Relaxed structures: NaPoSe2

One point defect at a time was put into NaPoSe2: Na vacancy; Se-on-Na antisite. The perfect cell has 32 atoms. In each cell the atoms and the lattice relaxed.

NaPoSe2 (I41/amd), relaxed in r2SCAN+D3(BJ):
{"group": "I4_1/amd", "origin": 2, "cell": {"a": 5.987, "c": 11.78}, "sites": [["Na", "4b", 0, 0.25, 0.375], ["Po", "4a", 0, 0.25, 0.875], ["Se", "8e", 0, 0.25, 0.1167]]}

A neutral Na vacancy in NaPoSe2 (I41/amd), 32-atom cell, relaxed in r2SCAN:
{"group": "I-42m", "cell": {"a": 8.474, "c": 23.82}, "sites": [["Na", "2b", 0, 0, 0.5], ["Na", "4d", 0, 0.5, 0.25], ["Na", "8i", 0.2496, 0.2496, 0.8755], ["Po", "4c", 0, 0.5, 0], ["Po", "4e", 0, 0, 0.2477], ["Po", "8i", 0.2486, 0.2486, 0.6229], ["Se", "4e", 0, 0, 0.1304], ["Se", "4e", 0, 0, 0.3712], ["Se", "8h", 0, 0.5, 0.1197], ["Se", "8i", 0.2494, 0.2494, 0.7452], ["Se", "8i", 0.2495, 0.2495, 0.5054]]}

A neutral Na vacancy in NaPoSe2 (I41/amd), 32-atom cell, relaxed in PBEsol:
{"group": "I-42m", "cell": {"a": 8.403, "c": 23.711}, "sites": [["Na", "2b", 0, 0, 0.5], ["Na", "4d", 0, 0.5, 0.25], ["Na", "8i", 0.2496, 0.2496, 0.8755], ["Po", "4c", 0, 0.5, 0], ["Po", "4e", 0, 0, 0.248], ["Po", "8i", 0.2492, 0.2492, 0.6232], ["Se", "4e", 0, 0, 0.13], ["Se", "4e", 0, 0, 0.3706], ["Se", "8h", 0, 0.5, 0.1198], ["Se", "8i", 0.2496, 0.2496, 0.7449], ["Se", "8i", 0.2496, 0.2496, 0.0055]]}

A neutral Se-on-Na antisite in NaPoSe2 (I41/amd), 32-atom cell, relaxed in r2SCAN:
{"group": "I-42m", "cell": {"a": 8.542, "c": 24.018}, "sites": [["Na", "2b", 0, 0, 0.5], ["Na", "4d", 0, 0.5, 0.25], ["Na", "8i", 0.2491, 0.2491, 0.3752], ["Po", "4c", 0, 0.5, 0], ["Po", "4e", 0, 0, 0.2493], ["Po", "8i", 0.2472, 0.2472, 0.6263], ["Se", "2a", 0, 0, 0], ["Se", "4e", 0, 0, 0.1369], ["Se", "4e", 0, 0, 0.3785], ["Se", "8h", 0, 0.5, 0.1198], ["Se", "8i", 0.2272, 0.2272, 0.0039], ["Se", "8i", 0.2441, 0.2441, 0.7439]]}

A neutral Se-on-Na antisite in NaPoSe2 (I41/amd), 32-atom cell, relaxed in PBEsol:
{"group": "I-42m", "cell": {"a": 8.459, "c": 23.837}, "sites": [["Na", "2b", 0, 0, 0.5], ["Na", "4d", 0, 0.5, 0.25], ["Na", "8i", 0.2491, 0.2491, 0.375], ["Po", "4c", 0, 0.5, 0], ["Po", "4e", 0, 0, 0.249], ["Po", "8i", 0.2483, 0.2483, 0.6262], ["Se", "2a", 0, 0, 0], ["Se", "4e", 0, 0, 0.1343], ["Se", "4e", 0, 0, 0.3768], ["Se", "8h", 0, 0.5, 0.12], ["Se", "8i", 0.2273, 0.2273, 0.0041], ["Se", "8i", 0.2459, 0.2459, 0.7442]]}

A neutral Se-on-Na antisite in NaPoSe2 (I41/amd), 32-atom cell, relaxed in r2SCAN+D3(BJ):
{"group": "I-42m", "cell": {"a": 8.483, "c": 23.775}, "sites": [["Na", "2b", 0, 0, 0.5], ["Na", "4d", 0, 0.5, 0.25], ["Na", "8i", 0.2491, 0.2491, 0.3751], ["Po", "4c", 0, 0.5, 0], ["Po", "4e", 0, 0, 0.2493], ["Po", "8i", 0.2474, 0.2474, 0.6264], ["Se", "2a", 0, 0, 0], ["Se", "4e", 0, 0, 0.1357], ["Se", "4e", 0, 0, 0.3786], ["Se", "8h", 0, 0.5, 0.1207], ["Se", "8i", 0.2288, 0.2288, 0.0033], ["Se", "8i", 0.2449, 0.2449, 0.7447]]}
